Relaxed surfaces of NiK2C4N4 (P21/c)

Miller indices refer to the conventional cell with roughly a = 4.3 Å, b = 7.7 Å, c = 13.0 Å, beta = 90.0°. A slab's termination, or an adsorbate's site, needn't be the most stable one. Unless it was free, the lattice is the bulk crystal's, which may come from another functional.

A (111) slab (24 C, 12 K, 24 N and 6 Ni atoms), relaxed in r2SCAN:
66
Lattice="8.7621 0 0 2.3804 13.7632 0 0 0 26.2608" pbc="T T F"
N 5.457 13.603 8.227
N 9.328 7.353 8.666
C 6.053 12.733 8.721
C 9.631 6.274 8.984
N 7.262 3.687 9.125
N 5.153 9.236 9.249
C 8.36 4.027 9.31
K 0.599 0.147 9.372
C 5.88 10.137 9.376
K 4.9 2.222 9.569
Ni 1.323 4.61 9.603
K 6.612 6.814 9.556
Ni 7.083 11.507 9.624
C 8.297 12.851 9.847
C 3.043 5.19 9.859
N 4.143 5.536 10.032
K 2.489 8.951 9.984
N 9.056 13.721 10.004
C 1.804 2.992 10.301
C 8.146 10.402 10.63
N 2.161 1.979 10.754
N 3.13 11.801 11.22
N 8.84 9.763 11.314
C 3.826 11.246 11.972
N 7.29 6.178 12.267
N 5.306 2.572 12.373
C 7.627 5.114 12.605
C 6.395 2.867 12.665
N 3.04 7.972 12.737
K 9.513 12.514 12.731
K 4.425 5.483 12.906
C 3.77 8.862 12.922
Ni 8.082 3.416 13.13
Ni 4.891 10.298 13.13
C 6.012 11.734 13.338
K 2.977 1.35 13.355
K 9.031 8.082 13.529
N 6.743 12.624 13.524
C 1.008 3.966 13.596
C 8.537 1.718 13.655
N 2.096 4.26 13.888
N 8.874 0.655 13.994
C 5.957 9.35 14.289
N 9.705 10.833 14.946
N 6.652 8.795 15.04
N 5.241 4.854 15.507
C 10.399 10.194 15.63
C 5.598 3.841 15.96
N 3.259 1.297 16.229
N 9.488 6.875 16.257
K 7.294 11.645 16.277
C 4.359 1.643 16.402
C 1.486 7.745 16.414
Ni 2.699 9.09 16.637
K 0.79 0.019 16.705
Ni 6.08 2.223 16.658
K 2.502 4.611 16.692
K 6.803 6.686 16.889
C 3.903 10.459 16.884
C 7.804 2.806 16.951
N 4.629 11.36 17.012
N 8.902 3.146 17.136
C 6.533 0.558 17.277
C 3.729 7.863 17.54
N 9.217 13.243 17.595
N 4.326 6.993 18.033

A (001) slab (8 C, 4 K, 8 N and 2 Ni atoms), relaxed in r2SCAN:
22
Lattice="4.2729 0 0 0 7.6496 0 0 0 26.7818" pbc="T T F"
N 0.764 5.428 7.819
K 2.82 7.239 8.238
C 0.373 4.757 8.686
N 0.73 1.208 9.086
C 0.333 2.24 9.453
Ni 3.952 3.821 10.109
C 3.296 5.4 10.773
N 2.888 6.425 11.148
C 3.251 2.911 11.535
K 0.795 0.343 12.185
N 2.831 2.305 12.438
N 0.529 6.13 14.344
K 2.566 4.168 14.597
C 0.109 6.736 15.247
N 0.472 2.6 15.633
C 0.064 1.576 16.009
Ni 3.682 7.646 16.673
C 3.027 6.064 17.329
N 2.63 5.033 17.696
C 2.988 0.932 18.096
K 0.54 3.414 18.544
N 2.596 1.603 18.963

A (10-2) slab (24 C, 12 K, 24 N and 6 Ni atoms), relaxed in r2SCAN with the first 22 atoms held:
66
Lattice="7.6496 0 0 0 15.3059 0 0 0 27.2379" pbc="T T F"
N 6.16 0.806 12.151
N 5.024 4.712 12.197
N 5.315 8.459 12.151
N 6.45 12.365 12.197
C 0.89 5.289 12.266
C 2.935 12.942 12.266
C 6.056 4.621 12.73
C 5.419 12.274 12.73
K 3.474 6.743 13.519
K 0.351 14.396 13.519
Ni 0 4.432 13.619
Ni 3.825 12.085 13.619
K 4.175 2.121 13.719
K 7.299 9.774 13.719
C 1.594 4.243 14.508
C 2.231 11.896 14.508
C 6.76 3.574 14.972
N 2.625 4.152 15.041
C 4.715 11.227 14.972
N 1.199 11.805 15.041
N 2.335 0.405 15.087
N 1.49 8.058 15.087
N 0.68 5.003 8.601
N 3.145 12.656 8.601
N 4.755 2.426 8.719
N 6.719 10.079 8.719
C 0.344 3.998 9.083
C 3.481 11.651 9.083
C 5.797 2.544 9.226
C 5.677 10.197 9.226
K 0.035 7.609 9.834
K 3.79 15.262 9.834
K 3.313 4.496 9.891
K 0.512 12.149 9.891
Ni 7.412 2.564 10.092
Ni 4.063 10.217 10.092
C 1.406 2.295 10.876
C 2.419 9.948 10.876
C 6.682 1.414 11.305
N 2.448 2.053 11.34
C 4.792 9.067 11.305
N 1.377 9.706 11.34
N 1.519 5.932 11.525
N 2.306 13.585 11.525
N 6.131 2.931 15.713
N 5.343 10.584 15.713
N 5.202 6.81 15.898
C 0.968 7.45 15.933
N 6.273 14.463 15.898
C 2.857 15.103 15.933
C 6.244 6.569 16.362
C 5.23 14.222 16.362
Ni 0.238 6.3 17.146
Ni 3.587 13.953 17.146
K 4.337 4.368 17.347
K 7.138 12.021 17.347
K 7.615 1.255 17.404
K 3.859 8.908 17.404
C 1.852 6.32 18.012
C 1.973 13.972 18.012
C 7.305 4.866 18.154
C 4.169 12.519 18.154
N 2.894 6.438 18.519
N 0.931 14.091 18.519
N 6.97 3.86 18.637
N 4.505 11.513 18.637

A (100) slab (24 C, 12 K, 24 N and 6 Ni atoms), relaxed in r2SCAN:
66
Lattice="7.6496 0 0 0 13.101 0 0 0 26.5089" pbc="T T F"
N 4.95 0.556 7.913
N 6.524 7.107 7.913
K 7.429 4.397 7.966
K 4.046 10.947 7.966
N 1.316 2.175 8.126
N 2.509 8.726 8.126
C 5.988 0.277 8.363
C 5.487 6.827 8.363
C 0.764 1.212 8.478
C 3.06 7.763 8.478
Ni 3.903 6.257 9.091
Ni 7.571 12.808 9.091
C 4.788 4.769 9.686
C 6.686 11.319 9.686
C 2.307 5.653 9.756
C 1.518 12.204 9.756
N 5.414 3.843 10.019
N 6.06 10.393 10.019
K 3.469 1.727 10.083
N 1.264 5.301 10.137
K 0.356 8.277 10.083
N 2.561 11.852 10.137
K 7.327 4.145 12.134
K 4.147 10.696 12.134
N 5.042 0.611 12.164
N 1.522 1.964 12.206
N 6.432 7.161 12.164
N 2.303 8.514 12.206
C 6.067 0.244 12.578
C 0.908 1.053 12.596
C 5.407 6.795 12.578
C 2.917 7.604 12.596
Ni 3.825 6.154 13.254
Ni 0 12.704 13.254
C 4.732 4.703 13.913
C 2.243 5.513 13.931
C 6.742 11.254 13.913
C 1.582 12.063 13.931
N 5.347 3.793 14.303
N 1.218 5.146 14.345
N 6.128 10.344 14.303
N 2.607 11.697 14.345
K 3.503 1.612 14.375
K 0.322 8.162 14.375
N 5.089 0.456 16.372
K 7.294 4.03 16.426
N 6.386 7.006 16.372
K 4.181 10.581 16.426
N 1.589 1.914 16.49
N 2.235 8.465 16.49
C 6.131 0.104 16.753
C 0.964 0.988 16.823
C 5.343 6.654 16.753
C 2.861 7.539 16.823
Ni 3.746 6.05 17.417
Ni 0.078 12.601 17.417
C 4.589 4.544 18.031
C 6.885 11.095 18.031
C 2.163 5.48 18.146
C 1.662 12.031 18.146
N 5.141 3.582 18.383
N 6.334 10.132 18.383
K 3.604 1.36 18.543
K 0.221 7.911 18.543
N 1.125 5.201 18.595
N 2.7 11.751 18.595

A (110) slab (24 C, 12 K, 24 N and 6 Ni atoms), relaxed in r2SCAN with the first 29 atoms held:
66
Lattice="8.7621 0 0 0.2967 13.0976 0 0 0 28.6747" pbc="T T F"
C 1.034 6.785 12.041
N 6.661 11.729 12.126
N 2.134 7.133 12.202
C 1.442 0.223 12.352
K 2.896 4.115 12.456
K 7.085 1.616 12.699
C 8.512 4.694 12.813
N 8.828 3.764 13.44
N 4.366 1.894 13.509
C 3.635 0.987 13.551
Ni 2.808 12.644 13.681
C 1.683 11.203 13.81
N 5.252 8.426 13.921
N 0.952 10.296 13.852
C 5.569 7.496 14.548
K 6.996 10.575 14.662
K 2.423 8.075 14.905
C 3.876 11.967 15.009
N 7.419 0.461 15.235
N 3.184 5.057 15.159
C 4.284 5.406 15.32
Ni 5.998 6.019 15.544
C 7.713 6.633 15.769
N 8.812 6.981 15.929
N 4.578 11.578 15.854
C 8.12 0.072 16.079
K 0.812 3.964 16.184
K 5.001 1.464 16.427
C 6.428 4.543 16.541
N 2.61 1.059 8.139
C 3.351 0.528 8.86
K 0.225 1.798 8.98
C 5.661 1.136 9.901
N 6.463 1.98 9.853
Ni 4.789 12.831 10.061
C 3.671 11.383 10.201
N 7.298 8.636 10.312
N 2.978 10.452 10.303
C 7.626 7.678 10.889
K 0.315 10.641 11.015
K 4.527 8.281 11.194
C 5.918 12.114 11.315
N 0.76 0.62 11.494
N 5.208 5.33 11.575
C 6.332 5.615 11.674
Ni 8.073 6.182 11.847
N 2.299 1.671 16.994
N 6.762 3.602 17.142
C 1.59 0.766 17.174
Ni 0.726 12.456 17.38
N 3.102 8.186 17.602
C 8.304 11.076 17.571
N 7.54 10.198 17.659
C 3.46 7.262 18.216
K 4.828 10.215 18.338
K 0.339 7.969 18.592
C 1.809 11.667 18.641
N 1.082 4.941 18.909
C 2.215 5.199 18.996
Ni 3.951 5.758 19.123
C 5.657 6.411 19.342
N 2.486 11.103 19.401
N 6.743 6.802 19.498
K 7.497 3.924 19.845
C 4.464 4.172 19.907
N 4.887 3.174 20.331

A (10-1) slab (24 C, 12 K, 24 N and 6 Ni atoms), relaxed in r2SCAN with the first 28 atoms held:
66
Lattice="7.6496 0 0 0 13.5903 0 0 0 29.2985" pbc="T T F"
N 5.024 2.957 12.327
C 2.231 8.103 12.368
C 0.89 3.494 12.548
C 4.715 7.334 12.636
C 6.056 2.725 12.815
N 1.199 7.871 12.857
K 4.175 0.052 13.095
N 5.315 6.578 13.289
Ni 0 2.304 13.621
N 2.335 11.622 13.952
K 3.474 4.557 14.146
C 1.594 1.883 14.426
N 6.45 10.328 14.384
C 2.935 10.865 14.605
C 6.76 1.115 14.693
N 2.625 1.652 14.915
C 5.419 10.097 14.873
K 7.299 7.423 15.153
N 6.16 0.359 15.346
Ni 3.825 9.676 15.678
N 1.49 5.402 16.009
K 0.351 11.928 16.203
N 5.024 4.109 16.441
C 2.231 9.255 16.483
C 0.89 4.646 16.663
C 4.715 8.486 16.75
C 6.056 3.878 16.93
N 1.199 9.023 16.972
N 4.719 1.756 8.375
C 5.752 1.683 8.908
N 0.63 4.153 8.953
K 3.866 12.718 9.062
C 0.288 3.065 9.186
Ni 7.345 1.42 9.772
N 2.436 10.608 9.935
K 3.272 3.406 10.068
N 6.492 8.899 10.248
C 1.335 0.986 10.486
C 2.988 9.771 10.527
C 6.592 13.527 10.536
C 5.436 8.81 10.73
K 7.529 6.289 10.849
N 2.389 0.684 10.881
N 6.019 12.656 11.06
Ni 3.829 8.515 11.565
N 1.512 4.314 12.003
K 0.296 10.696 11.973
K 4.121 1.284 17.325
N 5.337 7.666 17.296
Ni 0.004 3.465 17.733
N 2.194 12.914 18.238
K 3.704 5.691 18.449
N 6.214 11.296 18.417
C 1.611 3.17 18.568
C 6.813 2.209 18.771
C 5.159 10.994 18.812
C 2.767 12.044 18.763
N 2.668 3.081 19.05
K 7.097 8.574 19.23
N 6.26 1.372 19.363
Ni 3.52 10.56 19.526
C 4.113 8.915 20.112
K 0.041 12.853 20.237
N 4.454 7.827 20.346
C 1.928 10.297 20.39
N 0.895 10.224 20.924

A (20-1) slab (48 C, 24 K, 48 N and 12 Ni atoms), relaxed in r2SCAN with the first 60 atoms held:
132
Lattice="7.6496 0 0 0 26.3515 0 0 0 30.0331" pbc="T T F"
N 5.024 1.837 12.249
C 6.76 12.577 12.177
Ni 3.825 7.455 12.364
N 2.625 13.073 12.479
C 0.89 2.334 12.551
K 4.175 25.199 12.555
C 6.056 1.533 12.695
N 6.16 11.728 12.704
C 2.231 6.914 13.094
N 2.335 23.07 13.085
C 4.715 6.113 13.238
K 0.351 9.598 13.234
N 6.45 21.725 13.31
Ni 0 0.991 13.425
N 1.199 6.609 13.54
K 7.299 18.735 13.616
C 2.935 22.221 13.612
N 5.315 5.264 13.765
C 5.419 21.42 13.756
N 1.49 16.606 14.146
C 1.594 0.45 14.155
K 3.474 3.134 14.295
C 6.76 26 14.299
N 5.024 15.261 14.371
Ni 3.825 20.879 14.486
N 2.625 0.145 14.601
K 4.175 12.272 14.677
C 0.89 15.757 14.673
C 6.056 14.956 14.817
N 6.16 25.151 14.826
N 2.335 10.142 15.207
C 2.231 20.337 15.216
N 6.45 8.797 15.432
C 4.715 19.536 15.36
K 0.351 23.022 15.356
Ni 0 14.415 15.547
K 7.299 5.808 15.738
C 2.935 9.293 15.734
N 1.199 20.033 15.662
C 5.419 8.492 15.878
N 5.315 18.687 15.887
N 1.49 3.678 16.268
C 1.594 13.873 16.277
C 6.76 13.072 16.421
K 3.474 16.558 16.418
N 5.024 2.333 16.493
Ni 3.825 7.951 16.608
N 2.625 13.569 16.723
C 0.89 2.829 16.795
K 4.175 25.695 16.799
C 6.056 2.028 16.939
N 6.16 12.223 16.948
C 2.231 7.409 17.338
N 2.335 23.566 17.329
C 4.715 6.608 17.482
K 0.351 10.094 17.479
N 6.45 22.22 17.554
Ni 0 1.487 17.669
N 1.199 7.105 17.784
C 2.935 22.717 17.856
N 4.733 1.311 8.158
K 3.887 24.957 8.446
C 5.767 1.156 8.672
N 0.642 3.591 9.103
N 6.527 21.01 9.056
N 2.521 22.733 9.09
C 0.303 2.478 9.161
Ni 7.36 0.762 9.483
K 7.415 18.337 9.493
C 5.485 20.821 9.541
C 3.069 21.816 9.551
N 1.385 16.225 9.995
C 6.611 25.529 10.009
C 1.349 0.219 10.12
K 3.282 2.668 10.098
N 4.991 14.57 10.087
Ni 3.894 20.385 10.344
N 6.041 24.588 10.397
K 4.153 11.839 10.529
C 6.043 14.379 10.548
C 0.837 15.32 10.481
N 2.401 26.208 10.468
K 0.323 22.521 11.033
N 2.451 9.772 11.051
C 4.763 18.983 11.136
C 2.29 19.891 11.077
N 6.501 8.124 11.191
K 7.531 5.403 11.319
Ni 7.643 13.928 11.324
C 2.986 8.853 11.526
N 1.241 19.601 11.492
C 5.439 7.918 11.622
N 5.383 18.11 11.599
N 1.505 3.235 12.143
C 1.59 13.398 12.055
K 3.487 16.022 12.089
N 5.329 5.707 17.891
K 7.312 19.272 17.944
C 5.415 21.896 17.978
C 1.614 1.024 18.411
N 1.558 17.183 18.434
C 6.81 0.089 18.507
N 5.066 15.692 18.541
K 3.706 3.539 18.714
Ni 3.819 21.366 18.709
N 2.676 0.818 18.842
C 0.938 16.311 18.897
K 4.148 12.773 19
C 6.114 15.402 18.956
N 6.276 25.522 18.982
C 2.219 20.915 19.485
K 0.329 23.455 19.505
N 6.226 9.086 19.566
N 2.216 10.706 19.636
C 4.662 19.974 19.552
Ni 0.069 14.908 19.689
K 7.107 6.274 19.935
C 5.174 8.723 19.913
N 1.166 20.724 19.946
C 2.786 9.765 20.024
N 5.21 19.069 20.038
C 6.894 13.478 20.482
C 1.66 14.472 20.492
K 3.591 16.957 20.54
Ni 3.536 8.18 20.551
N 4.467 5.351 20.93
C 4.128 6.464 20.872
N 6.346 12.56 20.943
N 2.702 14.284 20.977
C 1.942 7.786 21.361
K 0.062 10.336 21.587
N 0.908 7.631 21.875
